Relaxed surfaces of Na2Si6O13 (C2/c)

Miller indices refer to the conventional cell with roughly a = 36.3 Å, b = 6.7 Å, c = 5.0 Å, beta = 91.5°. A slab's termination, or an adsorbate's site, needn't be the most stable one. Unless it was free, the lattice is the bulk crystal's, which may come from another functional.

A (010) slab (16 Na, 104 O and 48 Si atoms), relaxed in r2SCAN with the first 72 atoms held:
168
Lattice="5.0182 0 0 -0.9235 35.5464 0 0 0 27.5614" pbc="T T F"
Si 2.319 2.2 11.334
Si 2.069 7.499 11.324
Si 2.401 12.971 11.301
Si 4.203 22.576 11.301
Si -0.483 28.047 11.324
Si -0.734 33.347 11.334
Na -0.38 16.709 11.458
Na 1.965 18.838 11.458
O 1.969 16.53 11.632
O -0.383 19.017 11.632
O 2.47 3.785 11.691
O 4.134 31.762 11.691
O 2.21 11.461 11.822
O -0.625 24.085 11.822
O 2.278 8.887 12.099
O -0.693 26.66 12.099
O 2.346 6.312 12.375
O 4.258 29.234 12.375
O 2.087 13.989 12.506
O -0.501 21.558 12.506
O 2.588 1.244 12.565
O 4.016 34.303 12.565
Na 4.936 1.064 12.739
Na 1.668 34.482 12.739
Si 2.155 4.802 12.896
Si 2.488 10.274 12.873
Si 2.237 15.573 12.863
Si 4.367 19.973 12.863
Si 4.116 25.272 12.873
Si -0.57 30.744 12.896
O 0.644 4.545 13.416
O 4 10.376 13.423
O 3.764 15.834 13.414
O 2.84 19.712 13.414
O 2.603 25.17 13.423
O 0.941 31.002 13.416
O 3.154 4.545 14.145
O 1.491 10.376 14.139
O 1.255 15.834 14.148
O 0.331 19.712 14.148
O 0.094 25.17 14.139
O 3.45 31.002 14.145
Si 4.664 4.802 14.666
Si -0.021 10.274 14.688
Si -0.272 15.573 14.699
Si 1.858 19.973 14.699
Si 1.607 25.272 14.688
Si 1.939 30.744 14.666
Na 2.427 1.064 14.822
Na -0.841 34.482 14.822
O 0.079 1.244 14.996
O 1.507 34.303 14.996
O 4.596 13.989 15.055
O 2.008 21.558 15.055
O -0.163 6.312 15.186
O 1.749 29.234 15.186
O -0.231 8.887 15.463
O 1.816 26.66 15.463
O 4.72 11.461 15.74
O 1.884 24.085 15.74
O -0.04 3.785 15.871
O 4.478 16.53 15.929
O 2.126 19.017 15.929
O 1.625 31.762 15.871
Na 2.129 16.709 16.104
Na 4.474 18.838 16.104
Si 4.829 2.2 16.227
Si 4.578 7.499 16.238
Si 2.026 28.047 16.238
Si 1.775 33.347 16.227
Si -0.108 12.971 16.26
Si 1.694 22.576 16.26
O 2.991 4.217 7.417
O 3.613 31.329 7.417
O 1.396 15.694 7.478
O 0.189 19.852 7.478
Na 2.445 1.107 7.933
O 1.999 10.337 7.864
O -0.413 25.21 7.864
Na -0.86 34.439 7.933
Si 0.089 15.405 8.218
Si 1.496 20.141 8.218
O 0.098 1.169 8.285
Si 4.164 4.683 8.263
O 4.557 13.884 8.332
O 2.047 21.662 8.332
Si 2.44 30.863 8.263
O 1.487 34.377 8.285
O 4.683 6.187 8.48
Si 0.617 10.171 8.457
Si 0.968 25.375 8.457
O 1.921 29.359 8.48
O -0.157 8.796 8.667
O 1.743 26.75 8.667
O -0.255 11.34 9.122
O 1.841 24.207 9.122
O 0.025 3.731 9.181
O 4.436 16.426 9.207
Na 2.236 16.793 9.23
Na 4.368 18.754 9.23
O 2.168 19.121 9.207
O 1.56 31.816 9.181
Si 4.842 2.11 9.505
Si 4.567 7.443 9.49
Si 2.037 28.103 9.49
Si 1.762 33.436 9.505
Si -0.11 12.892 9.556
Si 1.696 22.655 9.556
O 3.297 1.937 10.047
O 3.307 33.609 10.047
O 3.069 7.433 10.067
O 1.39 13.224 10.063
O 0.196 22.322 10.063
O 3.535 28.113 10.067
O 0.566 7.363 10.743
O 1.019 28.183 10.743
O 0.788 1.923 10.816
O 3.916 13.188 10.795
O 2.688 22.358 10.795
O 0.798 33.623 10.816
O 3.297 1.923 16.746
O 3.307 33.623 16.746
O 3.076 7.363 16.818
O 1.407 13.188 16.766
O 0.178 22.358 16.766
O 3.528 28.183 16.818
O 0.788 1.937 17.515
O 0.56 7.433 17.494
O 3.899 13.224 17.498
O 2.705 22.322 17.498
O 1.026 28.113 17.494
O 0.798 33.609 17.515
Si 2.399 12.892 18.006
Si 4.205 22.655 18.006
Si 2.333 2.11 18.056
Si 2.058 7.443 18.072
Si -0.472 28.103 18.072
Si -0.747 33.436 18.056
Na -0.273 16.793 18.331
Na 1.859 18.754 18.331
O 2.534 3.731 18.38
O 2.254 11.34 18.44
O 1.927 16.426 18.354
O -0.341 19.121 18.354
O 4.35 24.207 18.44
O 4.069 31.816 18.38
O 2.352 8.796 18.895
O 4.252 26.75 18.895
O 2.174 6.187 19.081
Si 3.126 10.171 19.105
Si 3.478 25.375 19.105
O -0.588 29.359 19.081
O 2.047 13.884 19.229
O -0.462 21.662 19.229
O 2.607 1.169 19.277
Si 1.655 4.683 19.298
Si 2.598 15.405 19.344
Si 4.005 20.141 19.344
Si -0.069 30.863 19.298
O 3.997 34.377 19.277
Na 4.955 1.107 19.628
Na 1.649 34.439 19.628
O 4.508 10.337 19.697
O 2.096 25.21 19.697
O 0.482 4.217 20.144
O 3.906 15.694 20.084
O 2.698 19.852 20.084
O 1.104 31.329 20.144

A (110) slab (8 Na, 52 O and 24 Si atoms), relaxed in r2SCAN with the first 32 atoms held:
84
Lattice="5.0182 0 0 -0.4618 18.0888 0 0 0 27.7042" pbc="T T F"
Si 2.319 2.958 11.695
Si 2.488 11.177 11.706
O 2.47 4.581 11.751
O 1.255 16.878 11.924
O 2.346 7.192 11.953
O 4 11.38 12.227
Si -0.272 16.724 12.514
Si 2.155 5.805 12.745
O 1.491 11.513 12.93
O 2.588 2.247 13.082
O 4.596 15.233 13.159
Na 4.936 2.104 13.287
O 0.644 5.649 13.304
Si -0.021 11.515 13.489
O 4.478 17.892 13.545
Na 2.591 0.012 13.683
O 3.154 5.785 14.021
O -0.299 12.877 14.301
Si 4.664 6.135 14.485
O -0.231 10.296 14.508
Si -0.108 14.457 14.532
O -0.163 7.715 14.715
O 1.403 14.807 14.995
Na 2.427 2.491 15.333
O 0.079 2.7 15.471
Si 4.578 9.077 15.527
Na 0.082 0.399 15.729
O 3.912 14.943 15.712
O 2.431 0.256 15.934
O -0.04 5.359 15.858
O 3.065 9.079 16.086
Si 2.401 14.786 16.271
O -0.296 15.631 7.601
O 3.022 4.13 7.67
O -0.125 9.136 7.974
O 4.601 6.442 8.108
Na 2.478 1.749 8.302
Si 4.125 4.947 8.34
Si 0.004 14.307 8.274
O 1.402 13.54 8.361
O 0.16 1.704 8.774
Na -0.358 17.562 8.763
Si 4.543 7.9 8.891
O 3.945 13.479 9.108
O 1.969 17.385 9.353
O -0.034 4.296 9.523
O 3.03 7.873 9.494
Si 2.413 13.55 9.647
Si 4.846 2.693 9.936
O 0.509 7.858 10.212
O 3.315 2.468 10.504
O 2.186 12.234 10.528
O 2.087 14.89 10.468
Si 2.241 16.54 10.638
Si 2.016 8.163 10.688
O 2.208 9.681 11.223
O 3.77 16.755 11.211
O 0.785 2.597 11.266
Si 4.829 3.869 16.497
O 0.561 9.307 16.796
O 2.209 13.297 16.881
O 3.3 3.72 17.095
Si 2.078 9.45 17.326
O 2.027 15.926 17.307
Si 2.22 17.554 17.286
O 0.778 3.81 17.839
O 3.779 17.739 17.779
O 2.296 10.943 18.031
Si 2.323 12.55 18.283
Si 2.324 4.041 18.367
O 2.302 8.308 18.47
O 2.501 5.67 18.616
O 1.226 17.908 18.558
O 3.681 13.102 19.005
Si 1.694 6.96 19.104
Si -0.264 17.39 19.056
O 1.166 13.206 19.246
O -0.234 15.68 19.194
Si -0.161 14.089 19.476
O 2.596 3.084 19.602
Na -0.065 2.716 19.732
O 0.483 6.911 20.019
O 4.822 0.156 20.317
Na 2.607 0.904 20.376

A (22-1) slab (16 Na, 104 O and 48 Si atoms), relaxed in r2SCAN with the first 75 atoms held:
168
Lattice="12.0832 0 0 -2.257 17.9534 0 0 0 28.2293" pbc="T T F"
O 0.451 6.732 11.726
O 6.573 0.502 11.825
O 2.829 5.611 11.902
Si -0.793 12.344 11.857
Si 2.277 12.333 11.93
O 2.618 8.187 12.076
Si 2.96 4.04 12.222
O 2.408 10.763 12.249
Si 6.03 4.03 12.294
O -1.336 15.871 12.327
O 4.786 9.642 12.426
O 10.051 6.619 12.52
O 7.078 15.138 12.54
O 4.485 3.717 12.663
Na 1.015 0.182 12.798
O 6.478 5.478 12.83
Si 3.224 9.486 12.793
Si 6.319 9.47 12.902
O 2.102 15.783 12.943
O 6.962 2.906 12.968
Na 4.259 0.135 13.127
Si 7.036 1.283 13.119
Si 10.142 1.265 13.246
O 2.687 13.175 13.237
O 4.585 15.027 13.32
O 1.995 3.605 13.446
O 6.576 7.989 13.459
O -0.926 12.374 13.472
O 8.567 0.952 13.598
O 10.465 2.804 13.68
Si 3.01 14.714 13.672
Si 6.116 14.696 13.798
Na 8.893 15.844 13.79
O 11.05 0.195 13.975
Si 6.833 6.509 14.015
O 6.19 13.073 13.95
Si 9.928 6.493 14.124
O 6.674 10.5 14.088
Na 0.054 15.797 14.119
O 8.667 12.262 14.255
O 6.074 0.84 14.377
O 3.101 9.36 14.397
O 8.366 6.337 14.492
O 2.405 0.107 14.591
Si 7.122 11.949 14.624
O 10.744 5.216 14.668
Si 10.192 11.938 14.696
O 10.533 7.792 14.842
Si 10.875 3.645 14.988
O 10.323 10.368 15.016
Si 1.862 3.635 15.06
O 6.579 15.476 15.093
O 0.618 9.247 15.192
O 5.883 6.224 15.287
O 2.91 14.744 15.307
O 0.317 3.322 15.429
O 2.31 5.084 15.596
Si -0.944 9.091 15.56
Na 6.673 17.741 15.565
O 2.794 2.511 15.734
Si 2.15 9.075 15.669
O 10.017 15.389 15.709
Si 2.867 0.888 15.886
Na -2.167 17.694 15.894
Si 5.974 0.87 16.012
O -1.482 12.78 16.004
O 0.417 14.632 16.086
O 9.91 3.21 16.212
O 2.408 7.594 16.225
O 6.989 11.979 16.238
O 4.399 0.557 16.364
O 6.297 2.409 16.447
Si -1.159 14.319 16.438
Si 1.948 14.301 16.565
Na 4.725 15.449 16.557
O -1.803 16.271 7.346
O 0.508 14.713 7.714
Na 0.444 0.613 7.852
O 5.975 3.83 8.051
O 7.47 13.56 8.07
Si -0.814 15.484 8.202
Na 7.861 15.746 8.187
Na 4.144 2.614 8.301
O 2.437 12.991 8.298
Si 1.846 14.401 8.611
O -1.023 10.345 8.742
O 2.251 1.56 8.839
O 4.967 12.893 8.768
O 10.626 0.88 9.026
O 3.52 10.583 9.147
Si 6.567 12.794 9.1
Si 3.613 12.134 9.229
Si 6.444 4.668 9.252
O 8.133 4.984 9.342
O 6.781 11.158 9.303
O 5.687 6.161 9.358
O 2.295 15.53 9.547
Si 4.882 7.466 9.716
O 8.727 9.46 9.732
Si 9.586 4.7 9.842
O 5.908 8.674 9.766
O -0.872 15.456 9.779
O 10.224 3.305 10.034
O 3.317 7.218 9.982
Si 7.19 9.831 10.042
Si 10.323 9.905 10.043
O 10.52 5.937 10.103
O 6.195 16.001 10.127
Na 8.407 0.232 10.343
Si 10.954 1.748 10.281
Si 2.047 1.749 10.406
O 8.705 15.379 10.543
O 6.825 13.414 10.615
O 0.401 1.937 10.744
O 6.198 4.009 10.704
O 10.859 8.484 10.734
O 3.247 12.762 10.729
O 2.612 3.272 10.857
Si 7.118 14.987 10.908
Si -1.884 15.08 11.081
Na 4.077 16.137 11.113
Na 0.868 16.424 11.097
O 10.37 13.487 11.209
Si 2.128 6.907 11.337
Si 10.996 7.025 11.264
O 10.634 10.949 11.31
O 2.656 0.654 11.392
O 0.746 12.626 11.479
O 10.146 1.245 11.609
O 7.221 9.848 11.659
O 2.178 12.605 16.577
O 4.604 17.742 16.748
Si 2.406 6.106 16.832
Si 5.515 5.977 16.869
O 2.647 10.077 16.869
Si 3.225 11.534 16.954
O 1.845 0.573 17.196
O -1.12 8.977 17.165
O 3.963 5.996 17.325
O 10.568 0.053 17.421
O 4.689 11.711 17.437
O 6.212 4.739 17.523
O 6.184 7.372 17.572
Si 6.383 11.644 17.685
Si 9.786 3.62 17.777
O 1.139 5.937 17.803
Si 6.626 3.164 17.881
O 10.643 4.976 17.941
Si 7.192 8.512 17.864
O 6.659 9.973 17.88
O 2.446 14.85 17.933
O -1.265 14.375 18.049
O 8.257 3.473 18.155
O 8.689 8.165 18.222
Na 8.681 13.808 18.339
Si 11.114 1.047 18.439
Si 10.348 8.344 18.503
Si 1.795 0.186 18.733
O 10.62 2.5 18.708
Na 5.384 0.28 18.786
Si -0.16 5.61 18.828
O 6.902 12.513 18.837
O 5.944 2.409 19.055
O 11.181 7.145 19.085
Na 0.554 15.105 19.134
O 0.358 0.651 19.295
O 0.629 17.42 19.512
O 0.228 4.858 20.105

A (310) slab (8 Na, 52 O and 24 Si atoms), relaxed in r2SCAN with the first 32 atoms held:
84
Lattice="5.0182 0 0 -0.4618 20.439 0 0 0 26.495" pbc="T T F"
O 0.644 0.449 11.116
O 3.764 13.588 11.39
O 2.087 11.535 11.512
O 3.154 0.809 11.75
O 4.855 2.86 11.782
O 1.255 13.95 12.028
O 2.126 17.598 12.006
Si 4.664 1.29 12.075
Si 4.578 4.412 12.11
O 2.21 8.999 12.165
Na 4.474 17.528 12.246
O 3.065 4.594 12.638
Si -0.272 13.996 12.636
O 4.478 15.435 13.234
O 0.556 4.948 13.261
Na 2.129 15.677 13.297
O 4.979 1 13.625
Si 2.069 5.308 13.688
O 2.278 6.897 13.677
Si 2.488 8.486 13.666
O 4.596 12.793 13.728
O 4 8.846 14.093
Na 1.965 18.556 14.057
O -0.383 18.798 14.12
O 1.491 9.2 14.715
Si 4.367 20.237 14.718
Na 4.639 16.705 15.108
O 2.346 4.795 15.189
Si -0.021 9.382 15.244
Si -0.108 12.503 15.279
O 1.969 16.635 15.348
O 2.84 20.283 15.326
O -0.403 17.868 7.608
O 0.02 2.173 7.842
O 2.36 3.588 7.937
O 4.602 10.131 8.027
Na 2.382 10.942 7.983
Si 2.608 5.148 8.069
Si 1.448 2.297 8.319
O 4.132 5.553 8.279
Na 1.983 15.196 8.256
O 4.65 15.342 8.392
Si 4.405 16.871 8.816
O 1.598 5.94 9.02
Na 4.669 13.35 9.253
O 2.298 1.457 9.354
Si -0.05 9.431 9.381
Si 0.041 6.219 9.463
O 4.787 7.776 9.529
O 2.014 13.163 9.459
O 2.871 16.91 9.492
O 1.552 9.672 9.738
O 2.027 19.344 9.998
O 0.337 17.287 10.128
Si 1.868 17.762 10.446
Si 2.156 0.347 10.555
O 4.048 10.023 10.6
O 4.781 5.354 10.795
Si 2.487 10.074 11.016
Si 2.243 13.086 11.038
O 1.41 12.977 15.535
O 2.408 2.235 15.597
O 4.713 10.911 15.562
O 0.787 0.179 15.985
O 3.899 13.344 16.205
Si 2.314 0.718 16.299
Si 2.148 3.632 16.279
O 4.759 8.482 16.581
Si 2.388 13.22 16.846
O 0.644 3.664 16.929
Si 2.219 16.281 16.871
O 2.063 14.765 17.338
O 3.779 16.757 17.272
O 3.125 4.048 17.531
Si 3.972 7.502 17.52
O -0.135 6.137 17.57
Si 4.609 4.576 17.682
O 2.637 0.792 17.819
O 1.256 17.181 17.874
O 2.201 12.124 17.951
O 2.6 7.519 18.151
Si -0.238 17.576 18.206
Na 4.78 0.327 18.436
O 4.382 18.699 19.147

A (621) slab (20 Na, 130 O and 60 Si atoms), relaxed in r2SCAN with the first 107 atoms held:
210
Lattice="12.0832 0 0 5.2368 19.7622 0 0 0 29.1921" pbc="T T F"
O 2.587 2.046 11.607
Na 10.729 5.975 11.729
O 9.804 14.168 11.711
O 6.421 5.035 11.797
Si 14.529 9.633 11.787
Si 5.553 9.689 11.902
Na 1.89 6.121 12.028
Si 6.286 12.636 12.012
Si 5.476 18.738 12.049
Si 14.465 18.69 11.95
Si 1.043 1.993 12.088
Na 8.509 8.541 12.137
Si 9.356 12.668 12.078
Si 10.159 15.686 12.116
O 13.859 17.212 12.083
Si 4.112 2.025 12.153
Si 13.254 15.734 12.216
Si 4.845 4.973 12.264
Si 7.952 5.029 12.379
Na 11.752 8.686 12.436
O 3.978 9.626 12.369
O 0.595 0.493 12.455
O 7.811 12.615 12.559
O 11.691 15.811 12.607
O 4.522 3.455 12.766
O 8.414 6.401 13.014
O 6.461 9.21 13.105
O 13.568 9.97 13.077
O 4.244 0.903 13.298
O 10.288 12.114 13.266
O 5.321 12.961 13.27
O 9.209 16.161 13.329
O 5.733 17.823 13.339
O 14.342 19.484 13.35
O 0.909 2.922 13.408
O 8.026 3.769 13.413
O 14.07 14.98 13.381
O 4.745 5.913 13.602
O 11.852 6.673 13.574
O 9.899 9.482 13.664
O 13.791 12.429 13.913
O 6.622 0.073 14.071
O 10.502 3.268 14.12
Na 6.561 7.197 14.243
O 5.636 15.39 14.224
O 2.252 6.257 14.31
Si 10.361 10.854 14.3
Si 13.468 10.91 14.415
Si 5.06 0.149 14.463
Na 9.805 7.342 14.542
Si 14.201 13.858 14.526
Si 8.154 0.198 14.562
Si 8.958 3.215 14.601
Si 5.187 13.89 14.591
Si 5.991 16.907 14.63
O 9.691 18.434 14.596
Si 12.027 3.247 14.667
Na 4.34 9.763 14.651
Si 9.086 16.955 14.729
Si 12.76 6.195 14.777
Si 3.784 6.25 14.892
Na 7.584 9.908 14.95
O 11.893 10.848 14.882
O 8.51 1.715 14.968
O 15.726 13.837 15.072
O 7.523 17.032 15.121
O 12.437 4.676 15.279
O 4.246 7.622 15.528
O 14.376 10.432 15.618
O 9.4 11.192 15.59
O 12.159 2.125 15.811
O 6.119 13.336 15.779
O 13.236 14.183 15.784
O 5.04 17.383 15.842
O 4.937 0.944 15.863
O 8.824 4.144 15.922
O 3.858 4.991 15.926
O 9.901 16.202 15.895
O 13.648 19.044 15.853
O 12.661 7.135 16.115
O 7.684 7.895 16.087
O 5.731 10.704 16.178
O 9.623 13.65 16.426
O 2.454 1.294 16.585
O 6.334 4.49 16.633
O 13.551 16.612 16.738
O 10.168 7.479 16.823
Na 2.393 8.419 16.756
Si 6.193 12.076 16.813
Si 9.3 12.132 16.928
Si 0.891 1.371 16.976
Si 10.033 15.08 17.039
Si 3.986 1.419 17.076
Si 4.789 4.437 17.114
Na 5.636 8.564 17.055
Si 13.103 15.112 17.104
Si 13.906 18.129 17.143
O 5.523 19.655 17.109
Si 7.859 4.469 17.18
Na 12.256 10.984 17.164
Si 4.917 18.177 17.242
Si 8.592 7.416 17.29
Si 11.699 7.472 17.405
O 7.724 12.069 17.395
O 4.341 2.937 17.481
Na 3.416 11.13 17.463
O 11.558 15.059 17.585
Na 8.139 6.06 7.603
Na 6.343 2.699 7.765
O 9.939 7.27 8.21
O 4.46 1.609 8.35
O 9.358 0.617 8.427
O 5.974 7.158 8.368
O 10.885 16.869 8.431
O 7.873 4.136 8.593
O 11.868 11.325 8.811
O 8.23 17.244 9.023
O 6.779 0.793 9.133
Na 12.078 6.977 9.139
O 10.432 3.717 9.231
O 9.815 9.813 9.182
Si 9.676 8.191 9.447
Si 5.62 14.286 9.375
Si 5.177 0.816 9.507
Si 6.538 7.943 9.547
O 13.687 12.842 9.504
Si 9.898 17.473 9.46
Si 8.334 0.775 9.61
O 5.907 15.972 9.641
O 3.855 14.415 9.678
Si 8.805 3.674 9.759
Si 6.914 17.146 9.827
O 9.925 19.05 9.816
Na 3.707 7.176 9.857
O 8.041 8.135 9.947
Si 10.64 10.966 9.907
Si 13.013 11.421 10.003
Si 14.463 14.108 9.968
Si 11.723 3.793 10.107
O 8.584 2.213 10.4
O 12.441 5.132 10.387
O 5.566 8.71 10.549
O 14.375 10.778 10.592
O 9.523 11.88 10.644
O 10.535 7.906 10.754
O 13.487 15.001 10.79
O 6.491 18.277 10.838
O 13.66 19.417 10.799
O 5.074 1.617 10.941
O 12.16 2.481 10.865
O 6.09 13.759 10.881
O 9.841 16.667 10.902
O 8.933 4.687 11.082
O 14.094 8.252 11.133
O 11.85 10.929 11.089
O 3.857 5.506 11.167
O 5.89 11.19 11.381
O 16.046 18.576 11.564
O 15.413 18.287 17.638
O 10.234 2.216 17.691
O 8.266 5.905 17.802
O 2.194 6.199 17.915
O 12.147 8.905 17.973
O 10.296 11.613 18.022
O 5.211 12.423 18.106
O 12.154 4.212 18.191
O 4.316 0.442 18.301
O 14.054 14.592 18.324
O 9.087 15.515 18.254
O 12.891 18.603 18.349
O 7.995 3.41 18.414
O 3.671 9.118 18.396
O 5.705 17.429 18.39
O 0.663 1.881 18.514
O 4.562 5.247 18.52
Si 11.47 2.836 18.64
Si 13.028 5.448 18.73
O 11.82 6.52 18.736
O 8.501 8.358 18.665
O 13.799 11.93 18.779
O 5.613 14.878 18.833
Si 9.166 2.429 18.912
Si 14.497 13.274 19.081
Si 3.247 5.924 19.184
Na 10.274 9.882 19.252
O 5.974 8.304 19.355
Si 5.341 13.412 19.448
O 9.577 17.825 19.417
Si 12.535 19.745 19.357
O 8.387 1.116 19.502
Na 13.839 9.767 19.635
Si 5.846 16.333 19.59
Si 7.409 8.83 19.742
Si 9.008 16.308 19.695
Si 9.541 19.41 19.747
Si 4.325 8.659 19.777
O 10.386 2.957 19.906
O 3.707 13.389 19.948
O 2 5.089 19.951
O 3.721 7.139 20.101
O 7.406 16.376 20.051
O 11.23 19.744 20.168
O 6.254 12.923 20.618
O 3.367 0.208 20.839
O 9.695 15.477 20.844
O 4.835 16.478 20.791
O 7.847 9.734 20.887
O 4.212 9.644 20.978
Na 7.797 14.382 21.404
Na 5.885 10.97 21.582

A (221) slab (16 Na, 104 O and 48 Si atoms), relaxed in r2SCAN with the first 84 atoms held:
168
Lattice="12.0832 0 0 1.4899 18.0332 0 0 0 28.7775" pbc="T T F"
Si 2.588 17.61 11.717
Na 10.226 0.745 11.811
Si 10.58 9.433 11.808
O 2.265 16.012 11.776
Si 5.695 17.631 11.844
O 10.709 5.683 11.916
Si 1.592 9.452 11.916
O 4.365 12.4 12.088
O 5.742 6.495 12.157
O 2.197 10.908 12.201
O 10.736 15.321 12.245
O 12.113 9.416 12.314
Si 2.803 12.365 12.485
O 5.769 16.134 12.486
Na 4.762 3.038 12.591
Si 10.783 4.185 12.558
O 2.129 5.804 12.625
Si 5.897 12.383 12.594
Si 1.806 4.206 12.684
O 4.668 0.739 12.836
O 2.408 8.403 12.826
Na 8.005 3.095 12.918
O 8.245 15.455 13.025
O 12.314 4.016 13.116
O 9.63 9.552 13.105
O 0.999 0.107 13.264
O 8.106 0.844 13.45
O 6.253 13.727 13.406
Si 6.701 15.27 13.472
Si 9.77 15.283 13.544
Si 2.539 7.006 13.612
O 6.155 11.145 13.578
O 2.714 3.412 13.706
Si 5.609 7.019 13.684
O 6.057 8.562 13.75
O 9.821 4.149 13.892
O 10.589 0.24 14.04
O 4.064 6.834 14.131
O 2.68 12.737 14.051
Na 2.814 1.161 14.238
O 6.152 3.517 14.32
O 9.902 13.886 14.33
Si 9.014 0.049 14.472
O 10.18 16.485 14.531
Si 0.037 0.071 14.598
Na 6.058 1.217 14.565
Si 6.412 9.906 14.562
O 6.541 6.155 14.67
Si 9.507 9.924 14.671
O 12.28 12.873 14.842
O 1.574 6.968 14.911
O 10.112 11.381 14.955
O 6.567 15.794 14.999
O 7.944 9.889 15.068
Si 10.718 12.837 15.24
O 1.601 16.607 15.24
Na 0.594 3.511 15.345
Si 6.614 4.658 15.312
Si 1.729 12.856 15.348
Si 9.721 4.679 15.439
O 10.044 6.277 15.38
O 0.499 1.212 15.591
O 10.323 8.876 15.58
Na 3.837 3.568 15.672
O 4.077 15.928 15.779
O 8.146 4.489 15.87
O 5.462 10.025 15.859
O 8.914 0.579 16.019
O 3.937 1.317 16.204
O 2.084 14.2 16.16
Si 2.532 15.743 16.226
O 1.987 11.617 16.332
Si 5.602 15.756 16.298
Si 1.441 7.492 16.438
Si 10.454 7.479 16.366
O 10.629 3.885 16.46
O 1.889 9.035 16.504
O 5.653 4.622 16.646
O 6.421 0.713 16.795
O 10.595 13.21 16.805
O 11.979 7.307 16.885
Na 10.729 1.634 16.992
O 1.984 3.99 17.074
O 5.734 14.359 17.084
O 5.552 17.73 8.22
O 8.249 17.404 8.532
Na 4.805 15.339 8.685
O 5.772 1.847 8.924
O 1.936 2.3 8.851
Na 3.359 17.984 8.872
Si 5.335 0.2 8.967
O 8.33 11.925 9.163
O 2.753 15.099 9.396
Si 9.489 17.078 9.471
O 6.389 7.345 9.624
O 9.907 15.584 9.715
Na 11.975 2.442 10.039
Na 8.633 2.504 10.026
Si 2.657 2.957 10.022
O 6.108 4.675 9.975
Si 5.798 3.068 10.067
O 8.68 0.235 10.191
O 12.301 14.671 10.342
O 4.159 3.096 10.442
O 6.738 17.71 10.55
Si 8.768 11.979 10.649
O 0.201 0.414 10.714
Si 6.439 6.229 10.654
Si 1.873 14.822 10.672
Si 10.757 14.578 10.795
O 9.943 10.696 10.991
O 9.861 13.258 10.962
O 1.751 3.689 11.102
O 10.128 8.025 11.054
O 6.712 2.551 11.237
O 8.143 5.98 11.208
O 4.179 17.844 11.255
Si 9.546 6.612 11.397
O 10.299 3.124 11.47
O 2.081 13.43 11.537
O 7.304 12.216 11.605
Na 6.864 0.452 11.843
Si 4.793 0.58 17.32
Si 7.925 0.592 17.341
Si 2.13 10.395 17.344
O 6.049 16.924 17.273
O 2.39 6.654 17.46
Si 5.233 10.246 17.451
O 9.467 7.582 17.611
Si 6.604 13.146 17.613
O 5.897 11.786 17.691
Si 2.744 5.129 17.777
O 3.667 10.335 17.85
O 2.368 16.187 17.752
O 9.505 16.977 17.887
O 8.161 13.187 17.979
Si 5.705 5.108 18.239
O 5.98 6.702 18.172
Si 9.841 13.159 18.208
O 6.092 9.282 18.335
O 8.474 1.548 18.439
O 0.921 10.615 18.429
Si 10.6 16.078 18.515
Na 8.851 4.008 18.589
O 4.047 4.943 18.627
O 12.054 16.555 18.712
O 4.646 1.021 18.828
O 10.153 14.609 18.921
O 10.526 11.94 18.992
O 6.625 4.217 19.109
Si 1.642 16.575 19.149
Si 9.316 7.299 19.232
O 3.403 13.13 19.233
Na 2.443 1.015 19.258
Si 6.275 7.898 19.264
Si 12.04 11.395 19.482
Na 6.399 2.145 19.631
O 9.654 5.818 19.58
O 7.854 7.885 19.637
Si 2.061 13.659 19.702
O 2.085 17.909 19.765
O 10.374 8.443 19.874
O 12.809 12.778 19.895
O 1.688 15.173 20.037
O 5.269 7.903 20.471
O 11.746 10.453 20.733
Si 10.934 9.109 21.196
O 10.834 8.733 22.654
